Relaxed structures: amorphous SiO2/HfO2 with an oxide layer of 75% Bi and 25% Ge

Each slab has the added oxide between SiO2 below and HfO2 above. Learned potentials melted, quenched and relaxed it. DFT then relaxed only its middle, for up to 12 steps.

A slab (Bi6Ge2Hf24O109Si24), relaxed in r2SCAN:
165
Lattice="10.5 0 0 0 10.5 0 0 0 29" pbc="T T F"
O 7.008 1.477 5.056
O 7.602 4.289 5.089
O 7.91 9.407 5.142
O 3.692 1.853 5.257
O 8.846 6.849 5.315
O 3.615 4.779 5.357
O 2.352 7.379 5.432
O 5.194 10.15 5.46
O 0.074 8.82 5.665
Si 6.789 10.482 5.701
Si 7.038 2.917 5.826
O 2.514 9.981 5.758
Si 9.007 8.393 5.867
Si 3.836 0.393 6.01
Si 3.943 3.288 6.011
Si 7.943 5.652 5.962
Si 2.973 6.073 6.179
Si 1.629 8.667 6.153
O 6.534 6.389 6.274
O 5.534 3.272 6.367
O 1.665 5.462 6.931
O 8.116 2.613 6.992
O 2.869 3.189 7.241
O 4.109 6.675 7.185
O 8.678 5.124 7.326
O 6.96 10.434 7.321
O 0.127 3.354 7.544
O 8.649 8.45 7.466
O 3.984 0.674 7.616
Si 5.672 6.67 7.605
Si 1.584 4.051 7.709
Si 9.042 3.619 7.84
O 1.655 8.47 7.779
Si 7.398 9.168 8.242
O 6.181 8.06 8.301
O 5.913 5.393 8.573
O 1.76 0.37 8.937
Si 3.385 0.638 9.116
Si 1.777 9.253 9.168
O 8.292 3.756 9.287
O 1.611 4.505 9.258
Si 7.002 4.786 9.669
O 3.482 9.409 9.696
O 7.787 9.508 9.739
O 3.908 1.56 10.243
O 0.922 8.599 10.294
O 7.674 6.027 10.456
O 6.818 1.236 10.601
O 6.118 3.843 10.634
Si 0.926 4.48 10.713
O 0.394 2.942 10.851
Si 7.842 0.04 10.955
O 9.387 0.61 10.998
O 10.146 5.404 11.059
O 3.368 7.353 11.245
Si 3.787 8.913 11.342
Si 6.534 2.555 11.517
Si 8.855 6.279 11.549
O 2.153 4.882 11.692
O 9.197 7.825 11.677
Ge 9.648 2.153 11.771
O 5.316 9.058 11.823
O 8.061 2.872 12.151
O 2.885 9.909 12.247
Si 2.691 6.293 12.331
Bi 0.374 8.879 12.307
O 7.584 9.973 12.447
Bi 3.38 1.723 12.594
O 5.432 2.276 12.648
O 1.373 7.117 12.869
O 8.324 5.798 13.027
Si 6.303 9.228 13.142
O 10.356 2.059 13.356
O 3.69 6.011 13.527
O 6.726 7.771 13.696
Si 7.506 6.49 14.291
O 5.682 10.072 14.339
Bi 9.401 3.596 14.501
O 3.56 1.536 14.683
O 6.569 5.383 14.975
Bi 2.899 7.793 14.975
O 0.731 8.742 15.162
O 8.603 6.866 15.46
O 0.725 3.661 15.565
Bi 4.737 4.43 15.555
Bi 0.152 0.44 15.813
O 8.863 2.087 15.788
Hf 4.838 0.616 15.872
O 0.649 6.276 15.916
O 5.875 2.462 16.11
Ge 10.039 7.768 16.077
O 3.467 6.23 16.226
O 3.506 9.541 16.203
O 9.146 9.462 16.291
Si 0.714 4.835 16.664
O 6.642 0.331 17.332
Hf 7.5 2.256 17.297
O 1.222 0.412 17.652
O 9.921 4.727 17.701
O 7.322 4.286 17.783
O 1.837 4.552 17.822
O 4.67 4.66 17.771
O 4.143 0.789 17.89
O 9.754 7.58 17.865
O 1.875 7.845 17.933
O 7.168 7.749 17.978
O 9.068 0.959 18.167
O 4.399 7.9 18.185
Hf 2.999 9.572 18.229
Hf 8.069 9.588 18.154
Hf 8.214 6.014 18.259
Hf 3.21 6.192 18.272
O 6.759 2.348 19.217
Hf 0.157 0.677 19.382
Hf 5.723 4.189 19.401
Hf 5.386 0.855 19.455
Hf 0.49 4.521 19.543
Hf 0.555 7.858 19.513
Hf 5.777 7.802 19.582
O 6.81 5.967 19.687
O 1.481 9.619 19.745
O 6.676 9.658 19.656
O 1.623 6.149 19.772
O 9.467 9.462 19.788
O 10.498 2.614 19.882
O 4.361 6.004 19.943
O 9.54 5.984 19.887
O 4.184 9.643 19.941
O 4.404 2.63 19.965
O 2.59 0.826 21.54
O 7.839 0.809 21.54
O 2.59 4.32 21.534
O 7.84 4.31 21.534
O 2.589 7.828 21.537
O 7.839 7.813 21.538
O 5.119 0.817 21.733
O 10.369 0.819 21.736
O 5.119 4.317 21.73
O 10.369 4.317 21.735
O 5.119 7.82 21.732
O 10.367 7.822 21.737
Hf 4.003 2.568 22.019
Hf 9.255 2.567 22.021
Hf 4.007 6.069 22.015
Hf 9.257 6.066 22.02
Hf 4.002 9.569 22.022
Hf 9.253 9.569 22.024
Hf 1.339 0.822 23.127
Hf 6.588 0.812 23.124
Hf 1.344 4.32 23.122
Hf 6.592 4.312 23.119
Hf 1.341 7.823 23.124
Hf 6.59 7.813 23.122
O 2.637 2.575 23.495
O 5.443 2.565 23.547
O 7.884 2.561 23.492
O 0.199 6.071 23.547
O 2.64 6.072 23.488
O 5.446 6.066 23.544
O 7.889 6.057 23.493
O 2.635 9.573 23.497
O 7.884 9.558 23.498
O 0.194 2.571 23.552
O 0.192 9.574 23.553
O 5.442 9.565 23.55

A slab (Bi6Ge2Hf24O109Si24), relaxed in r2SCAN:
165
Lattice="10.5 0 0 0 10.5 0 0 0 30" pbc="T T F"
O 0.666 5.363 5.414
O 9.705 2.914 5.496
O 2.442 7.147 5.784
O 10.183 0.298 5.923
O 4.953 0.424 5.855
O 7.594 1.298 5.934
O 0.193 8.203 6.021
O 2.316 9.972 6.021
Si 10.303 4.247 6.23
Si 0.956 6.766 6.237
Si 9.18 1.547 6.273
O 4.221 5.457 6.262
O 5.508 2.968 6.39
Si 6.073 1.426 6.537
O 6.653 5.391 6.528
O 4.506 8.368 6.483
Si 0.749 9.684 6.486
Si 3.874 9.891 6.558
O 9.153 5.271 6.689
Si 3.725 6.947 6.72
Si 5.353 4.503 6.907
Si 7.882 5.614 7.533
O 0.578 3.699 7.551
O 0.909 6.389 7.837
O 9.308 1.839 7.871
O 6.154 0.969 8.102
O 0.769 9.697 8.12
O 3.804 10.355 8.122
O 7.91 7.113 8.184
O 3.369 6.848 8.316
O 5.13 4.514 8.528
Si 10.492 2.656 8.646
O 7.689 4.542 8.754
O 1.204 1.643 9.024
Si 2.011 6.292 9.022
Si 4.909 0.551 9.071
Si 0.975 0.073 9.513
Si 6.32 4.705 9.632
O 2.133 4.813 9.653
Si 7.806 7.085 9.784
O 4.106 1.757 9.868
O 10.276 3.494 10.017
O 6.481 6.232 10.192
O 1.342 7.252 10.179
O 7.587 8.592 10.167
O 9.195 6.441 10.309
O 5.657 10.282 10.298
O 10.22 10.289 10.536
O 2.238 0.09 10.556
Si 1.119 4.12 10.728
O 6.301 3.769 10.93
Si 2.974 1.51 11.009
Si 0.058 6.799 11.095
Si 6.694 9.432 11.223
O 1.98 2.856 11.332
O 0.591 5.337 11.7
Si 9.589 9.656 11.919
O 10.098 8.075 12.005
O 8.009 10.089 11.991
O 5.808 8.571 12.228
O 3.484 1.25 12.534
Si 6.379 4.37 12.453
O 5.269 5.511 12.642
O 7.9 4.89 12.866
O 10.172 10.237 13.34
O 6.045 3.134 13.431
Bi 5.533 7.249 13.81
Bi 1.955 1.635 13.878
O 3.386 7.598 14.212
Si 8.59 4.93 14.367
O 10.208 5.018 14.426
O 1.803 9.999 14.604
O 7.009 1.144 14.718
Si 6.704 2.72 14.839
Si 0.144 9.723 14.836
O 4.56 10.084 14.9
O 8.145 3.489 15.047
O 7.84 6.168 15.119
O 7.105 8.816 15.104
O 10.371 8.145 15.179
Ge 3.217 8.994 15.228
Ge 6.232 10.269 15.442
O 2.922 2.094 15.601
Bi 1.035 6.111 15.714
O 10.107 0.182 15.999
O 5.74 3.183 16.049
Bi 8.486 7.665 16.468
O 2.737 8.615 16.824
Hf 4.011 3.018 16.95
O 9.937 5.943 17.033
O 6.221 0.187 17.098
Bi 9.837 2.173 17.145
O 2.788 4.633 17.116
O 4.107 1.612 18.363
O 0.677 1.141 18.516
O 8.404 1.319 18.577
O 0.38 3.599 18.603
Bi 2.702 10.176 18.56
O 7.892 6.515 18.711
O 4.707 3.963 18.832
O 7.994 3.991 18.839
O 4.684 6.486 18.802
O 0.705 8.944 18.869
O 8.088 9.224 18.87
O 4.727 9.293 18.923
Hf 9.733 5.292 19.032
O 1.153 6.156 18.985
Hf 6.394 10.403 19.001
Hf 2.997 5.339 19.064
Hf 6.326 5.267 19.307
Hf 9.787 10.334 19.329
O 6.227 1.498 20.215
Hf 0.931 2.526 20.316
Hf 4.347 2.486 20.282
Hf 8.054 2.637 20.348
Hf 1.099 7.688 20.399
Hf 8.012 7.811 20.413
Hf 4.568 7.89 20.385
O 2.641 1.433 20.482
O 9.732 6.675 20.533
O 2.715 3.949 20.591
O 2.921 6.678 20.637
O 9.772 1.368 20.714
O 6.311 6.663 20.747
O 2.749 9.132 20.717
O 9.74 3.966 20.824
O 6.365 9.217 20.828
O 6.342 3.953 20.858
O 9.709 9.154 20.924
O 1.015 2.799 22.495
O 4.518 2.796 22.49
O 8.016 2.8 22.489
O 1.024 8.05 22.476
O 4.518 8.048 22.487
O 8.017 8.05 22.48
O 1.021 0.079 22.673
O 4.522 0.075 22.686
O 8.019 0.078 22.68
O 1.023 5.324 22.679
O 4.521 5.324 22.68
O 8.021 5.328 22.678
Hf 2.771 4.209 22.973
Hf 6.271 4.21 22.969
Hf 9.769 4.212 22.974
Hf 2.77 9.461 22.965
Hf 6.271 9.462 22.971
Hf 9.77 9.465 22.959
Hf 1.02 1.544 24.075
Hf 4.521 1.547 24.075
Hf 8.02 1.549 24.073
Hf 1.023 6.801 24.063
Hf 4.522 6.795 24.07
Hf 8.022 6.8 24.065
O 2.77 2.841 24.449
O 6.268 2.841 24.444
O 2.765 8.093 24.44
O 6.274 8.09 24.443
O 9.772 8.096 24.43
O 2.767 0.399 24.494
O 6.273 0.399 24.501
O 9.773 0.401 24.491
O 9.764 2.845 24.451
O 6.271 5.649 24.493
O 2.773 5.651 24.495
O 9.772 5.655 24.493

A slab (Bi6Ge2Hf24O109Si24), relaxed in r2SCAN:
165
Lattice="10.5 0 0 0 10.5 0 0 0 30" pbc="T T F"
O 9.567 7.525 5.309
O 6.724 8.22 5.287
O 1.742 6.793 5.765
O 4.538 7.1 5.809
Si 8.147 7.855 6.077
Si 5.357 8.448 6.226
Si 0.199 6.823 6.287
O 7.968 3.675 6.457
O 10.166 5.298 6.537
Si 3.17 6.574 6.537
O 4.016 9.436 6.568
O 6.979 1.038 6.75
O 5.403 3.307 6.737
O 3.407 5.007 6.788
O 7.877 6.436 6.921
O 8.493 9.266 6.859
Si 6.842 2.643 7.085
Si 8.683 5.002 7.143
O 6.141 8.973 7.583
Si 7.304 10.127 7.571
Si 4.506 4.257 7.704
O 0.11 7.643 7.689
O 3.148 7.397 7.941
Si 3.329 9.028 8.016
O 1.824 9.548 8.266
O 5.345 5.358 8.617
O 6.963 2.756 8.695
O 3.683 3.305 8.715
O 8.854 4.557 8.716
Si 0.592 8.653 8.853
O 7.638 0.006 9.097
O 9.391 1.949 9.343
O 4.172 9.455 9.332
O 10.077 9.801 9.336
Si 8.314 3.192 9.473
Si 9.054 0.417 9.827
Si 3.263 3.564 10.243
Si 5.276 5.698 10.231
O 0.853 7.761 10.175
O 6.553 8.463 10.286
O 1.843 4.385 10.36
O 4.377 7.044 10.438
Si 4.932 8.581 10.447
O 4.457 4.459 10.874
O 6.72 6.02 10.918
O 7.784 3.264 11.006
O 3.076 2.202 11.099
O 8.935 7.327 11.255
Si 7.324 7.492 11.367
O 9.157 0.377 11.455
Si 0.039 7.452 11.541
O 10.006 4.047 11.666
Si 1.004 4.577 11.736
O 4.586 9.177 11.91
O 0.812 6.129 12.143
Si 8.619 3.557 12.366
O 1.008 1.295 12.511
Si 2.376 2.164 12.569
O 0.295 8.579 12.634
Si 9.93 0.926 12.792
O 6.88 8.231 12.77
O 1.873 3.736 12.863
O 9.078 2.25 13.233
O 5.133 5.565 13.154
Si 5.577 9.15 13.227
O 7.885 4.596 13.344
Bi 3.461 6.75 13.5
O 5.804 0.232 13.559
O 3.47 1.687 13.657
O 5.846 2.929 13.939
Ge 6.263 4.666 14.123
O 9.911 10.437 14.068
Si 5.043 1.548 14.221
Si 10.366 8.851 14.2
O 4.779 8.314 14.38
O 9.156 7.952 14.711
O 1.261 8.6 15.014
O 3.184 5.835 15.304
O 6.496 5.566 15.587
O 4.986 1.242 15.784
Bi 1.533 4.362 15.941
O 0.751 6.221 16.563
Bi 5.04 7.032 16.571
Bi 8.689 6.991 16.6
Bi 8.594 2.074 16.686
Ge 1.331 7.893 16.684
O 6.96 3.187 17.136
O 3.022 3.363 17.126
O 10.188 3.435 17.102
O 6.851 8.156 17.096
Bi 3.466 1.204 17.169
O 2.942 8.394 17.17
O 10.262 8.557 17.259
O 4.657 1.992 18.723
O 8.671 2.006 18.799
O 4.92 7.328 18.878
O 8.533 7.341 18.95
O 1.493 2.167 19.013
O 1.411 7.431 19.025
O 4.921 9.861 18.977
Hf 6.702 3.463 19.104
O 4.965 4.59 19.05
O 8.442 4.586 19.105
O 1.467 4.695 19.06
O 1.474 9.933 19.122
O 8.423 9.857 19.08
Hf 6.727 8.619 19.23
Hf 10.278 3.403 19.283
Hf 3.163 8.604 19.335
Hf 3.145 3.451 19.36
Hf 10.207 8.648 19.4
O 6.663 1.932 20.439
Hf 4.927 0.742 20.514
Hf 8.449 0.773 20.521
Hf 4.977 6.016 20.549
Hf 1.45 0.835 20.575
Hf 8.455 6.007 20.561
Hf 1.431 6.072 20.565
O 6.701 7.209 20.689
O 3.245 1.973 20.811
O 10.171 1.969 20.771
O 3.227 7.188 20.776
O 10.182 7.207 20.851
O 3.208 4.696 21
O 6.688 4.69 20.984
O 10.221 4.681 20.976
O 3.236 9.921 20.992
O 6.663 9.933 20.969
O 10.178 9.958 21.009
O 1.444 0.577 22.676
O 4.956 0.578 22.673
O 8.449 0.584 22.673
O 1.453 5.826 22.668
O 4.948 5.829 22.67
O 8.448 5.832 22.668
O 1.45 3.297 22.864
O 4.949 3.299 22.86
O 8.449 3.304 22.868
O 1.447 8.549 22.865
O 4.948 8.551 22.869
O 8.448 8.554 22.864
Hf 3.199 4.415 23.151
Hf 6.698 4.418 23.15
Hf 10.2 4.416 23.151
Hf 3.198 9.663 23.156
Hf 6.698 9.669 23.158
Hf 10.198 9.669 23.157
Hf 1.448 1.83 24.259
Hf 4.95 1.832 24.255
Hf 8.449 1.831 24.259
Hf 1.447 7.077 24.254
Hf 4.947 7.078 24.257
Hf 8.447 7.082 24.252
O 3.201 0.535 24.625
O 6.703 0.537 24.633
O 10.196 0.536 24.634
O 3.199 5.783 24.626
O 6.697 5.786 24.625
O 10.201 5.785 24.622
O 3.199 2.977 24.681
O 6.696 2.98 24.68
O 10.2 2.979 24.682
O 3.195 8.225 24.684
O 6.699 8.227 24.683
O 10.196 8.226 24.681

A slab (Bi6Ge2Hf24O109Si24), relaxed in r2SCAN:
165
Lattice="10.5 0 0 0 10.5 0 0 0 30" pbc="T T F"
O 8.241 4.316 5.434
O 5.349 4.508 5.566
O 0.232 5.026 5.553
O 10.277 2.437 5.955
O 2.716 5.594 5.967
O 0.695 7.567 6.023
Si 9.689 3.949 6.139
Si 6.854 4.629 6.248
O 0.072 10.287 6.201
O 8.18 1.117 6.395
Si 1.188 6.043 6.37
O 2.595 9.152 6.382
Si 3.985 4.705 6.492
O 5.634 1.477 6.615
O 3.477 3.138 6.73
Si 0.996 9.025 6.69
Si 9.772 1.103 6.753
O 6.851 6.189 6.758
O 5.046 8.304 7.195
Si 7.044 1.832 7.31
Si 4.295 1.884 7.427
O 6.988 3.467 7.4
Si 3.743 9.258 7.531
O 3.729 0.395 7.745
O 4.532 5.652 7.742
Si 5.669 6.847 7.697
O 9.613 4.097 7.766
O 0.929 5.877 7.981
O 0.747 9.041 8.3
O 9.845 1.242 8.405
O 7.288 1.22 8.806
O 4.702 2.615 8.812
Si 10.188 5.199 8.805
O 3.22 8.6 8.924
O 8.946 6.193 9.089
O 6.398 7.083 9.122
Si 8.7 1.304 9.582
Si 1.762 9.026 9.567
Si 7.675 6.587 9.967
O 1.756 0.002 10.181
O 0.176 4.562 10.212
O 2.74 2.372 10.332
O 8.758 2.765 10.284
Si 4.183 3.046 10.271
O 3.942 4.652 10.546
O 8.8 0.167 10.737
O 1.347 7.969 10.709
O 7.168 5.374 10.931
O 8.245 7.733 10.946
Si 1.883 1.285 11.14
Si 10.02 3.366 11.088
O 0.489 2.104 11.338
O 5.162 2.534 11.477
Si 3.709 5.319 12.017
O 2.31 6.093 12.224
Si 1.369 7.463 12.247
Si 9.145 10.47 12.323
Si 6.595 5.58 12.434
O 5.064 6.229 12.353
O 2.665 0.947 12.512
Si 8.709 7.635 12.491
O 0.201 10.222 12.546
O 9.534 3.893 12.556
O 10.281 7.173 12.673
Si 5.14 3.122 12.999
O 8.428 9.149 13.007
O 3.8 4.087 13.104
O 8.567 1.232 13.185
O 6.424 4.144 13.164
O 7.634 6.595 13.207
O 2.106 8.379 13.361
Ge 9.395 2.645 13.789
Bi 1.697 0.007 14.056
O 5.176 2.03 14.147
O 0.522 2.239 14.29
Bi 4.54 8.164 14.7
O 4.155 10.212 14.879
O 8.528 3.113 15.212
Si 4.483 1.237 15.401
O 2.96 1.758 15.63
Bi 1.45 3.148 16.035
O 3.115 7.484 15.99
Bi 1.075 7.168 16.107
O 8.687 8.196 16.146
O 7.326 5.637 16.43
O 5.824 8.264 16.427
Bi 9.277 10.288 16.437
O 5.421 1.434 16.67
Ge 7.307 7.364 16.722
O 0.525 9.119 16.832
Hf 8.453 4.068 16.887
O 10.224 5.041 16.91
O 0.169 1.756 16.963
O 6.998 3.298 18.224
O 1.489 6.953 18.29
O 7.013 7.372 18.474
O 4.246 3.309 18.618
O 1.497 3.483 18.604
Bi 5.456 5.189 18.598
O 6.795 10.416 18.558
O 9.41 10.409 18.57
Hf 5.525 1.632 18.687
O 9.433 3.522 18.736
O 4.301 7.175 18.719
O 4.226 10.447 18.685
O 9.583 7.013 18.818
O 1.415 0.034 18.874
Hf 0.359 1.761 19.044
Hf 0.26 5.247 18.977
Hf 0.363 8.74 18.995
Hf 5.5 8.829 18.985
O 7.047 5.253 20.127
Hf 2.924 0.032 20.233
Hf 8.059 3.448 20.212
Hf 2.95 3.475 20.174
Hf 2.975 6.976 20.182
Hf 8.166 7.035 20.221
Hf 8.057 10.48 20.193
O 6.949 1.755 20.308
O 1.795 5.303 20.32
O 1.79 8.611 20.384
O 1.779 1.827 20.52
O 6.951 8.745 20.508
O 4.295 1.704 20.606
O 9.495 1.696 20.605
O 4.308 5.209 20.581
O 9.533 8.826 20.624
O 9.532 5.22 20.666
O 4.294 8.797 20.682
O 3.149 3.498 22.311
O 8.398 3.492 22.312
O 3.148 6.993 22.311
O 8.397 6.996 22.311
O 3.147 10.492 22.31
O 8.397 10.494 22.312
O 0.428 3.493 22.507
O 5.676 3.493 22.509
O 0.426 6.989 22.508
O 5.676 6.995 22.506
O 0.424 10.492 22.508
O 5.677 10.494 22.508
Hf 4.565 1.743 22.792
Hf 9.813 1.743 22.794
Hf 4.563 5.244 22.794
Hf 9.813 5.241 22.794
Hf 4.563 8.745 22.793
Hf 9.812 8.74 22.793
Hf 1.901 3.492 23.897
Hf 7.15 3.493 23.898
Hf 1.9 6.99 23.898
Hf 7.149 6.994 23.896
Hf 1.899 10.491 23.895
Hf 7.151 10.493 23.899
O 0.755 1.743 24.32
O 3.197 1.745 24.263
O 6.005 1.743 24.323
O 8.447 1.746 24.269
O 0.753 5.241 24.324
O 3.196 5.246 24.27
O 6.003 5.245 24.321
O 8.444 5.244 24.266
O 0.756 8.741 24.318
O 3.197 8.743 24.268
O 6.006 8.746 24.32
O 8.448 8.743 24.27

A slab (Bi6Ge2Hf24O109Si24), relaxed in r2SCAN:
165
Lattice="10.5 0 0 0 10.5 0 0 0 30" pbc="T T F"
O 6.974 1.133 5.453
O 4.211 0.313 5.634
O 9.504 0.503 5.643
O 8.792 3.213 5.643
O 1.548 0.157 5.678
Si 8.408 1.641 6.042
O 10.424 8.464 6.171
Si 5.689 0.572 6.304
Si 2.854 0.858 6.35
O 9.564 5.928 6.291
Si 0.152 10.073 6.337
O 3.076 2.492 6.425
Si 8.686 4.574 6.588
O 7.142 5.053 6.57
O 6.045 9.573 6.798
Si 9.586 7.378 7.068
O 4.683 4.481 7.187
O 8.088 7.968 7.168
O 5.433 1.809 7.341
Si 4.251 2.934 7.486
Si 5.97 5.375 7.634
O 8.391 1.663 7.677
O 5.741 6.997 7.713
Si 6.633 8.383 7.711
O 2.651 0.529 7.96
O 0.504 2.255 8.015
O 0.215 10.229 7.972
O 9.149 4.119 8.082
Si 9.465 2.589 8.479
Si 1.196 0.878 8.594
O 10.138 7.206 8.602
O 3.826 2.789 9.026
O 6.43 4.784 9.07
O 6.766 9.087 9.153
O 5.011 0.462 9.993
O 9.429 2.512 10.097
Si 10.381 6.802 10.113
O 1.46 0.702 10.168
Si 6.46 10.25 10.23
O 7.442 1.018 10.273
Si 4.487 1.985 10.278
O 1.456 6.479 10.544
O 5.596 3.012 10.746
Si 6.163 4.509 10.666
O 9.523 5.593 10.684
O 9.958 8.146 10.932
Si 8.666 1.547 11.169
O 9.653 0.246 11.291
O 5.206 5.623 11.412
O 7.475 4.223 11.506
Si 0.73 0.401 11.56
O 3.589 1.886 11.634
O 6.671 9.562 11.671
Si 1.599 5.946 12.074
O 1.106 4.388 12.173
O 7.445 6.857 12.415
Si 10.464 8.395 12.437
O 1.123 9.542 12.386
O 0.893 1.612 12.584
Bi 8.795 5.226 12.602
O 8.493 2.046 12.706
O 3.031 5.882 12.745
Si 4.583 6.348 12.737
O 4.454 7.985 12.667
Ge 7.48 8.514 12.781
O 0.608 6.968 12.963
Si 4.14 1.701 13.16
Ge 1.399 3.093 13.311
O 9.151 8.887 13.294
O 4.166 0.081 13.401
O 5.486 2.33 13.738
Si 4.687 9.092 13.846
O 2.953 2.564 13.974
O 6.337 8.914 14.079
O 5.149 5.936 14.185
Bi 9.296 1.054 14.476
O 0.244 3.417 14.535
O 7.377 0.554 15.063
O 4.101 8.839 15.32
Hf 6.528 2.358 15.457
O 6.369 4.306 15.729
Si 5.799 5.816 15.703
O 8.721 2.595 15.93
O 6.94 6.917 15.944
O 8.94 8.908 16.095
Bi 6.828 9.043 16.339
Bi 2.774 10.437 16.27
Bi 3.38 3.599 16.421
O 5.096 1.659 16.599
O 1.625 2.135 16.55
Hf 0.127 3.365 16.622
O 1.078 9.153 16.605
O 1.577 4.81 16.746
O 4.655 5.901 16.9
Si 10.064 9.316 17.162
O 9.776 0.266 17.8
Bi 1.438 6.599 18.106
O 3.638 10.414 18.182
O 3.638 2.954 18.419
O 9.993 5.481 18.372
O 6.823 0.193 18.495
O 9.997 2.852 18.491
O 9.948 8.255 18.453
O 6.821 2.688 18.604
O 6.813 8.006 18.565
O 6.87 5.471 18.668
O 3.413 7.728 18.661
Hf 5.089 1.372 18.756
Hf 5.146 6.688 18.83
Hf 8.489 1.435 18.907
Hf 8.466 6.609 19.057
O 1.727 5.129 19.649
O 4.796 5.144 20.044
Hf 3.22 9.255 20.016
O 1.548 10.386 19.964
Hf 6.754 4.031 20.112
Hf 10.322 4.055 20.08
Hf 6.775 9.351 20.145
Hf 3.186 3.824 20.181
Hf 10.441 9.35 20.222
O 4.986 10.427 20.265
O 8.639 10.461 20.284
O 8.573 5.177 20.477
O 5.039 2.62 20.554
O 8.531 2.669 20.578
O 1.46 2.82 20.645
O 1.433 7.915 20.557
O 5.168 7.894 20.57
O 8.492 7.908 20.613
O 3.27 3.837 22.244
O 6.781 3.834 22.247
O 10.277 3.836 22.247
O 3.273 9.084 22.239
O 6.781 9.084 22.241
O 10.276 9.085 22.24
O 3.272 1.307 22.439
O 6.778 1.307 22.436
O 10.274 1.308 22.441
O 3.276 6.556 22.439
O 6.774 6.555 22.435
O 10.273 6.555 22.44
Hf 1.523 2.423 22.73
Hf 5.024 2.421 22.723
Hf 8.526 2.425 22.728
Hf 1.523 7.67 22.721
Hf 5.026 7.671 22.724
Hf 8.525 7.673 22.722
Hf 3.273 5.085 23.831
Hf 6.774 5.087 23.83
Hf 10.274 5.085 23.833
Hf 3.273 10.332 23.826
Hf 6.776 10.336 23.826
Hf 10.274 10.333 23.827
O 5.025 0.98 24.248
O 1.526 3.789 24.207
O 5.021 3.79 24.195
O 8.529 3.79 24.205
O 1.527 9.036 24.196
O 5.025 9.039 24.194
O 8.527 9.039 24.197
O 1.523 0.978 24.256
O 8.524 0.982 24.255
O 1.523 6.232 24.254
O 5.026 6.232 24.257
O 8.52 6.234 24.253
